Relaxed surfaces of BeGeP2 (Pna21)

Miller indices refer to the conventional cell with roughly a = 6.3 Å, b = 7.3 Å, c = 6.0 Å. A slab's termination, or an adsorbate's site, needn't be the most stable one. Unless it was free, the lattice is the bulk crystal's, which may come from another functional.

A (010) slab (8 Be, 8 Ge and 16 P atoms), relaxed in r2SCAN:
32
Lattice="6.0488 0 0 0 6.3315 0 0 0 26.8601" pbc="T T F"
P 2.183 3.532 6.892
P 5.302 5.774 6.927
Be 0.2 3.927 7.407
Ge 3.128 5.433 7.455
Be 2.992 2.689 8.779
P 5.18 2.69 8.762
Ge 6.009 0.518 8.853
P 2.295 0.63 8.941
P 2.312 3.755 10.577
Ge 6.023 3.709 10.692
Be 2.996 5.821 10.705
P 5.178 5.872 10.797
P 2.154 0.497 12.429
Be 6.021 0.548 12.522
Ge 2.998 2.661 12.51
P 5.335 2.599 12.609
Be 6.021 3.714 14.338
P 5.335 5.765 14.251
P 2.154 3.663 14.431
Ge 2.998 5.826 14.35
P 5.178 2.707 16.063
Ge 6.023 0.544 16.168
Be 2.996 2.655 16.155
P 2.312 0.589 16.283
P 2.295 3.796 17.919
Ge 6.009 3.684 18.007
Be 2.992 5.854 18.081
P 5.18 5.855 18.098
Ge 3.128 2.268 19.405
Be 0.2 0.761 19.453
P 5.302 2.608 19.933
P 2.183 0.366 19.969

A (010) slab (8 Be, 8 Ge and 16 P atoms), relaxed in r2SCAN:
32
Lattice="6.0488 0 0 0 6.3315 0 0 0 26.8568" pbc="T T F"
P 2.15 0.463 6.9
P 5.355 2.709 6.964
Be 0.12 0.832 7.422
Ge 3.243 2.376 7.438
Be 5.987 3.677 8.805
P 5.337 5.742 8.765
Ge 2.996 5.817 8.839
P 2.119 3.669 8.94
P 5.178 2.697 10.589
Ge 6.021 0.529 10.699
Be 2.995 2.627 10.696
P 2.311 0.574 10.788
P 2.309 3.748 12.418
Ge 6.019 3.693 12.512
Be 2.995 5.799 12.518
P 5.176 5.855 12.612
P 2.151 0.477 14.245
Be 6.019 0.532 14.339
Ge 2.995 2.639 14.344
P 5.333 2.584 14.439
P 5.335 5.757 16.069
Be 6.019 3.704 16.161
Ge 2.997 5.802 16.158
P 2.153 3.634 16.268
P 5.144 2.662 17.917
Ge 6.02 0.514 18.018
P 2.312 0.59 18.091
Be 2.963 2.654 18.052
Ge 0.218 3.956 19.419
Be 3.144 5.5 19.434
P 2.331 3.623 19.892
P 5.174 5.869 19.957

A (100) slab (8 Be, 8 Ge and 16 P atoms), relaxed in r2SCAN:
32
Lattice="6.0488 0 0 0 7.2979 0 0 0 24.5519" pbc="T T F"
P 5.267 2.842 6.81
P 5.346 6.303 6.952
Be 3.299 2.767 7.394
Ge 3.207 6.398 7.453
Ge 5.929 1.023 7.978
P 2.118 4.461 7.974
Be 5.946 4.476 8.02
P 2.253 1.042 8.083
P 5.336 4.641 10.115
P 5.185 0.809 10.205
Be 3.012 0.897 10.176
Ge 3.002 4.543 10.187
Ge 6.002 2.716 11.225
Be 6.014 6.38 11.213
P 2.145 6.467 11.158
P 2.296 2.621 11.276
Be 2.989 2.731 13.339
P 5.32 6.27 13.275
Ge 2.977 6.365 13.327
P 5.169 2.818 13.394
P 2.16 4.458 14.347
Ge 6.027 0.894 14.365
P 2.312 0.992 14.437
Be 6.037 4.546 14.376
Be 2.922 0.827 16.532
P 5.277 4.691 16.469
P 5.143 0.812 16.578
Ge 2.904 4.672 16.574
Ge 0.183 2.749 17.099
Be 0.274 6.416 17.158
P 2.322 2.654 17.6
P 2.242 6.491 17.742

A (120) slab (16 Be, 16 Ge and 32 P atoms), relaxed in r2SCAN:
64
Lattice="6.0488 0 0 0 14.6154 0 0 0 24.6522" pbc="T T F"
P 2.205 14.583 6.843
P 2.329 3.717 6.936
P 2.221 10.873 6.922
P 2.37 7.305 7.048
Be 0.242 10.951 7.448
Ge 0.197 3.661 7.523
Ge 0.258 7.347 7.471
Be 0.21 14.583 7.47
Be 2.924 9.181 8.024
P 5.143 9.236 8.017
Ge 2.924 12.717 8.039
P 5.308 12.768 7.998
P 5.276 1.719 8.148
Ge 2.91 1.765 8.079
Be 2.911 5.487 8.066
P 5.109 5.506 8.163
P 2.148 5.494 10.108
P 2.317 9.257 10.136
Be 6.018 5.495 10.244
Ge 6.032 9.174 10.219
Ge 6.045 12.795 10.227
P 2.151 1.732 10.291
Be 6.025 1.83 10.259
P 2.323 12.807 10.318
P 5.17 0.095 11.221
P 5.321 3.666 11.163
Ge 2.981 3.665 11.265
P 5.322 7.24 11.303
Ge 2.981 7.341 11.259
Be 2.985 10.98 11.265
Be 2.988 14.611 11.283
P 5.166 10.984 11.382
P 2.297 0.088 13.349
P 2.142 10.959 13.27
Ge 6.005 3.662 13.388
P 2.145 7.232 13.431
Be 6.012 7.332 13.369
Be 6.01 10.962 13.388
Ge 6.005 14.602 13.393
P 2.296 3.661 13.489
P 5.347 9.136 14.334
Be 2.994 1.832 14.408
Be 3.001 5.498 14.394
P 5.175 5.595 14.362
Ge 3.02 9.148 14.426
Ge 3.008 12.768 14.433
P 5.172 1.833 14.545
P 5.342 12.686 14.516
P 2.085 1.821 16.489
P 2.251 5.608 16.505
Be 5.935 1.841 16.586
Ge 5.934 5.562 16.573
Ge 5.949 9.226 16.613
P 2.119 12.707 16.635
Be 5.949 12.761 16.629
P 2.283 9.175 16.654
Ge 3.221 3.667 17.129
Be 3.235 7.36 17.182
Be 3.267 10.991 17.204
Ge 3.282 14.596 17.181
P 5.395 0.023 17.604
P 5.353 3.611 17.716
P 5.246 11.069 17.73
P 5.229 7.36 17.81

A (110) slab (12 Be, 12 Ge and 24 P atoms), relaxed in r2SCAN with the first 16 atoms held:
48
Lattice="6.0488 0 0 0 9.6616 0 0 0 27.5451" pbc="T T F"
P 2.174 4.397 11.747
Be 6.04 4.505 11.732
Be 3.016 2.43 12.119
P 5.199 2.538 12.104
P 2.174 7.99 12.821
Be 6.04 7.961 12.926
P 5.357 5.924 13.221
Ge 3.02 5.885 13.318
Ge 6.044 1.749 14.118
P 2.333 1.85 14.093
P 5.357 9.234 14.54
Ge 3.02 9.336 14.515
Ge 6.044 5.199 15.316
P 2.333 5.16 15.413
Be 3.016 3.123 15.708
P 5.199 3.094 15.813
P 2.149 0.254 6.917
P 5.233 7.906 7.184
Be 0.094 0.115 7.372
Be 3.222 8.295 7.654
P 2.189 3.864 7.951
P 5.314 1.763 8.443
Ge 2.929 1.731 8.47
Be 0.186 3.669 8.549
Ge 6.015 7.29 9.219
P 2.323 7.34 9.335
Ge 2.996 5.145 9.682
P 5.336 5.12 9.777
Ge 0 1.023 10.545
P 2.336 1.016 10.646
Be 3.023 8.641 10.923
P 5.206 8.58 11.032
P 2.17 8.528 16.529
Be 6.044 8.628 16.5
Be 3.022 6.561 16.893
P 5.196 6.673 16.901
P 2.151 2.471 17.607
Be 6.041 2.48 17.712
P 5.312 0.459 17.98
Ge 2.975 0.365 18.102
Ge 6.007 5.84 18.929
P 2.301 5.932 18.892
Ge 3.119 3.8 19.244
P 5.388 3.676 19.406
Ge 0.137 8.977 19.719
Be 3.193 7.425 20.055
P 2.296 9.346 20.223
P 5.2 7.2 20.682

A (210) slab (16 Be, 16 Ge and 32 P atoms), relaxed in r2SCAN with the first 24 atoms held:
64
Lattice="6.0488 0 0 0 15.9099 0 0 0 25.1242" pbc="T T F"
P 5.357 15.776 10.505
Ge 3.02 15.709 10.586
P 2.174 1.957 10.745
Be 6.04 1.897 10.836
Be 3.016 6.079 11.308
P 5.199 6.186 11.326
P 2.174 8.068 11.544
Be 6.04 8.175 11.563
Be 3.016 12.357 12.035
P 5.199 12.297 12.126
Ge 6.044 14.455 12.285
P 2.333 14.388 12.366
P 5.357 2.626 12.759
Ge 3.02 2.731 12.765
Ge 6.044 4.829 13.01
P 2.333 4.933 13.017
P 5.357 9.081 13.409
Ge 3.02 9.014 13.49
P 2.174 11.171 13.649
Be 6.04 11.112 13.74
Be 3.016 15.294 14.212
P 5.199 15.401 14.231
P 2.174 1.373 14.449
Be 6.04 1.48 14.468
P 5.343 0.029 6.83
P 2.315 2.463 7.069
Ge 3.192 0.417 7.396
Ge 0.116 2.041 7.457
P 5.322 6.543 7.549
P 2.166 8.719 7.773
Ge 3.15 6.729 8.113
P 5.283 12.801 8.181
Be 0.148 8.341 8.298
P 2.131 14.724 8.612
Be 5.972 14.782 8.67
Be 3.308 12.938 8.755
Be 3.004 3.086 9.095
P 5.169 3.098 9.217
P 2.297 5.106 9.439
Ge 6.014 5.264 9.364
Ge 3.01 9.446 9.86
P 5.344 9.402 9.876
Ge 6.001 11.649 10.016
P 2.311 11.641 10.1
Be 2.99 5.63 15.002
P 5.187 5.631 15.018
P 2.315 7.681 15.262
Ge 6.006 7.813 15.28
P 5.335 11.815 15.673
Ge 2.976 11.826 15.772
Ge 6.026 14.007 15.923
P 2.312 14.071 15.867
Be 0.264 4.31 16.248
P 5.284 2.455 16.321
Ge 2.918 2.475 16.406
P 2.24 4.602 16.728
Be 3.136 8.925 16.792
Be 0.205 10.42 17.001
P 5.18 8.645 17.226
Be 3.179 15.162 17.431
P 2.214 10.649 17.548
Ge 0.15 0.835 17.593
P 5.187 14.771 17.983
P 2.298 1.041 18.155

A (110) slab (24 Be, 24 Ge and 48 P atoms), relaxed in r2SCAN:
96
Lattice="6.0488 0 0 0 19.3232 0 0 0 28.6335" pbc="T T F"
P 2.175 0.296 6.847
P 5.239 17.586 7.096
Be 0.162 0.115 7.322
Be 3.256 17.977 7.576
P 2.205 3.858 7.914
P 2.143 13.554 7.941
Ge 2.942 1.703 8.443
P 5.313 1.751 8.405
P 5.299 11.404 8.407
Be 0.214 3.625 8.51
Be 0.129 13.347 8.573
Ge 3.132 11.787 8.89
Ge 5.993 17.012 9.14
P 2.297 17.059 9.244
P 2.321 7.352 9.271
Ge 2.912 5.124 9.68
P 5.277 5.056 9.732
Ge 2.991 14.904 9.699
Ge 0.177 7.096 9.769
P 5.325 14.837 9.754
Ge 6.046 1.03 10.517
Ge 6.001 10.738 10.516
P 2.328 1.03 10.618
P 2.283 10.636 10.651
Be 2.97 8.596 10.926
Be 3.016 18.312 10.895
P 5.145 8.631 11.041
P 5.194 18.25 10.985
P 2.153 14.075 11.731
Be 6.023 14.199 11.716
P 2.154 4.371 11.758
Be 6.03 4.475 11.769
Be 2.996 2.401 12.131
P 5.178 2.519 12.096
Be 2.997 12.127 12.135
P 5.176 12.221 12.103
P 2.151 7.975 12.833
P 2.161 17.668 12.797
Be 6.027 17.642 12.884
Be 6.025 7.936 12.963
P 5.329 5.911 13.236
P 5.335 15.599 13.208
Ge 2.992 5.854 13.325
Ge 2.996 15.572 13.297
Ge 6.035 1.752 14.121
P 2.322 1.85 14.117
Ge 6.014 11.421 14.111
P 2.304 11.503 14.094
P 5.328 9.243 14.539
Ge 2.989 9.325 14.522
P 5.347 18.896 14.517
Ge 3.01 18.994 14.512
Ge 6.021 5.174 15.337
Ge 6.016 14.892 15.309
P 2.311 5.147 15.425
P 2.305 14.835 15.397
Be 3.003 3.104 15.75
Be 3 12.81 15.671
P 5.185 3.077 15.837
P 5.176 12.771 15.801
P 2.151 8.525 16.531
Be 6.022 8.619 16.498
P 2.154 18.227 16.538
Be 6.021 18.345 16.502
Be 2.999 6.547 16.917
P 5.178 6.671 16.903
Be 3.006 16.271 16.865
P 5.178 16.374 16.876
P 2.169 2.496 17.648
P 2.121 12.115 17.593
Be 6.04 2.433 17.738
Be 5.994 12.15 17.707
P 5.352 0.393 18.015
P 5.307 10.11 17.982
Ge 3.022 0.393 18.117
Ge 2.977 10.008 18.117
Ge 6.016 5.842 18.935
P 2.301 5.909 18.88
Ge 3.201 13.65 18.864
P 2.252 15.69 18.902
Ge 5.937 15.622 18.954
P 5.321 3.687 19.389
P 5.346 13.394 19.362
Ge 2.969 3.734 19.494
Ge 0.108 8.959 19.743
Be 3.153 7.399 20.061
Be 3.238 17.121 20.123
P 2.275 9.342 20.226
P 2.289 18.995 20.229
Ge 5.967 19.043 20.19
P 5.167 7.192 20.692
P 5.23 16.888 20.72
Be 0.232 2.769 21.058
Be 3.186 1.308 21.312
P 2.214 3.16 21.537
P 5.2 1.127 21.787
